Relaxed structures: Fm-3m KCl(110) on F-43m LuNiSb(110)

3 cells of KCl(110) on 3 of LuNiSb(110), with [1-1-2] along [1-1-2]; the film is strained by −0.7% and −0.7% in the plane and +0.6% along its normal. The learned potential PET-MAD placed the film on the substrate, for up to three pairs of terminations. DFT then relaxed up to 6 Å on each side of the interface, with the rest of the substrate held and the rest of the film rigid, and the same atoms of each slab alone.

The interface (27 Cl, 27 K, 33 Lu, 33 Ni and 33 Sb atoms), relaxed in r2SCAN+rVV10:
153
Lattice="4.3831 6.1986 0 -8.7661 6.1986 0 0 0 56" pbc="T T F"
Sb -4.384 3.116 6.681
Sb -0.001 3.116 6.681
Sb -4.384 9.315 6.681
Lu 0 0.015 6.768
Lu -4.383 6.213 6.768
Lu 0 6.213 6.768
Ni -2.191 4.602 6.917
Ni 2.192 4.602 6.917
Ni -2.191 10.8 6.917
Lu -2.192 3.095 8.946
Lu -6.575 9.293 8.946
Lu -2.192 9.293 8.946
Ni 0 1.529 8.971
Sb -6.575 6.21 8.957
Sb -2.192 6.21 8.957
Sb 2.191 6.21 8.957
Ni -4.383 7.728 8.971
Ni 0 7.728 8.971
Sb 0 3.094 11.155
Ni -6.575 4.648 11.15
Ni -2.192 4.648 11.15
Ni 2.191 4.648 11.15
Lu -4.383 6.194 11.157
Lu 0 6.194 11.157
Sb -4.383 9.293 11.155
Sb 0 9.293 11.155
Lu -4.383 12.393 11.157
Ni 0 1.55 13.341
Lu -2.192 3.099 13.341
Lu 2.192 3.099 13.341
Sb -6.575 6.199 13.341
Sb -2.192 6.199 13.341
Sb 2.192 6.199 13.341
Ni -4.383 7.748 13.341
Ni 0 7.748 13.341
Lu -2.191 9.298 13.341
Lu 0 0 15.532
Sb -4.383 3.099 15.532
Sb 0 3.099 15.532
Ni -6.575 4.649 15.532
Ni -2.192 4.649 15.532
Ni 2.192 4.649 15.532
Lu -4.383 6.199 15.532
Lu 0 6.199 15.532
Sb -4.383 9.298 15.532
Ni 0 1.55 17.724
Lu -2.192 3.099 17.724
Lu 2.192 3.099 17.724
Sb -6.575 6.199 17.724
Sb -2.192 6.199 17.724
Sb 2.192 6.199 17.724
Ni -4.383 7.748 17.724
Ni 0 7.748 17.724
Lu -2.191 9.298 17.724
Lu 0 0 19.915
Sb -4.383 3.099 19.915
Sb 0 3.099 19.915
Ni -6.575 4.649 19.915
Ni -2.192 4.649 19.915
Ni 2.192 4.649 19.915
Lu -4.383 6.199 19.915
Lu 0 6.199 19.915
Sb -4.383 9.298 19.915
Ni 0 1.55 22.107
Lu -2.192 3.099 22.107
Lu 2.192 3.099 22.107
Sb -6.575 6.199 22.107
Sb -2.192 6.199 22.107
Sb 2.192 6.199 22.107
Ni -4.383 7.748 22.107
Ni 0 7.748 22.107
Lu -2.191 9.298 22.107
Sb -0.002 3.095 24.281
Ni -6.567 4.65 24.3
Ni -2.199 4.655 24.285
Ni 2.192 4.654 24.276
Lu -4.381 6.199 24.307
Lu -0.019 6.194 24.287
Sb -4.374 9.292 24.304
Sb -0.006 9.295 24.295
Lu -4.371 12.386 24.289
Ni 0.004 1.513 26.432
Sb 2.159 6.202 26.434
Lu -2.2 3.093 26.477
Sb -6.544 6.231 26.527
Sb -2.21 6.191 26.506
Ni -4.367 7.696 26.512
Ni -0.012 7.704 26.476
Lu -6.567 9.296 26.474
Lu -2.183 9.294 26.512
Ni -2.175 4.597 28.508
Ni 2.143 4.61 28.478
Ni -6.58 4.661 28.532
Lu 4.28 6.193 28.529
Lu 0.013 6.204 28.637
Sb 0.011 3.034 28.666
Sb -4.385 9.359 28.728
Sb -4.358 3.121 28.753
Lu -4.364 6.22 28.829
Cl -1.913 5.863 30.505
Cl 2.348 6.004 30.715
K -2.143 8.641 31.283
Cl -4.911 6.815 31.591
K 0.12 4.069 31.747
K -7.727 6.068 31.684
K -3.774 5.058 33.687
K 1.939 7.146 33.678
K -5.308 9.018 33.697
Cl 0.48 1.938 33.892
Cl -0.871 6.083 33.944
Cl -2.457 10.237 33.864
Cl -3.118 2.976 35.945
Cl 2.728 5.019 35.88
K -7.51 6.068 36.046
Cl -4.583 7.085 35.988
K -1.667 8.151 36.015
K -0.199 4.018 36.064
Cl 0.53 1.939 38.22
K -3.853 5.038 38.22
Cl -0.931 6.071 38.22
K 1.991 7.104 38.22
K -5.314 9.171 38.22
Cl -2.392 10.204 38.22
Cl -3.123 2.972 40.439
K -0.201 4.005 40.439
Cl 2.721 5.038 40.439
K -7.506 6.071 40.439
Cl -4.584 7.104 40.439
K -1.662 8.137 40.439
Cl 0.53 1.939 42.658
K -3.853 5.038 42.658
Cl -0.931 6.071 42.658
K 1.991 7.104 42.658
K -5.314 9.171 42.658
Cl -2.392 10.204 42.658
Cl -3.123 2.972 44.877
K -0.201 4.005 44.877
Cl 2.721 5.038 44.877
K -7.506 6.071 44.877
Cl -4.584 7.104 44.877
K -1.662 8.137 44.877
Cl 0.535 1.942 47.117
K -3.846 5.04 47.128
Cl -0.926 6.074 47.117
K 1.998 7.106 47.128
K -5.307 9.172 47.128
Cl -2.387 10.207 47.117
K -0.198 4.004 49.222
K -7.503 6.07 49.222
K -1.659 8.136 49.222
Cl -3.119 2.972 49.272
Cl 2.725 5.038 49.272
Cl -4.58 7.105 49.272

The strained slab of Fm-3m KCl(110) alone (27 Cl and 27 K atoms), relaxed in r2SCAN+rVV10:
54
Lattice="4.3831 6.1986 0 -8.7661 6.1986 0 0 0 30.72" pbc="T T F"
Cl -3.13 2.983 6.538
Cl 2.721 5.046 6.527
Cl -4.587 7.12 6.523
K -0.195 3.997 6.607
K -7.501 6.068 6.597
K -1.663 8.139 6.599
Cl 0.531 1.936 8.716
K -3.858 5.057 8.672
Cl -0.932 6.074 8.708
K 1.991 7.114 8.67
K -5.319 9.184 8.671
Cl -2.393 10.208 8.712
Cl -3.129 2.978 10.931
K -0.204 4.009 10.947
Cl 2.713 5.045 10.929
Cl -4.59 7.11 10.927
K -1.665 8.138 10.947
K -7.51 6.07 10.95
Cl 0.523 1.944 13.145
K -3.86 5.043 13.145
Cl -0.938 6.076 13.145
K 1.984 7.109 13.145
K -5.321 9.175 13.145
Cl -2.399 10.208 13.145
Cl -3.13 2.977 15.364
K -0.208 4.01 15.364
Cl 2.714 5.043 15.364
K -7.513 6.076 15.364
Cl -4.591 7.109 15.364
K -1.669 8.142 15.364
Cl 0.523 1.944 17.583
K -3.86 5.043 17.583
Cl -0.938 6.076 17.583
K 1.984 7.109 17.583
K -5.321 9.175 17.583
Cl -2.399 10.208 17.583
Cl -3.13 2.977 19.802
K -0.208 4.01 19.802
Cl 2.714 5.043 19.802
K -7.513 6.076 19.802
Cl -4.591 7.109 19.802
K -1.669 8.142 19.802
Cl 0.528 1.947 22.042
Cl -0.933 6.079 22.042
Cl -2.394 10.211 22.042
K -3.854 5.045 22.053
K 1.99 7.111 22.053
K -5.315 9.177 22.053
K -0.205 4.008 24.147
K -7.51 6.074 24.147
K -1.666 8.141 24.147
Cl -3.126 2.977 24.197
Cl 2.718 5.043 24.197
Cl -4.587 7.109 24.197
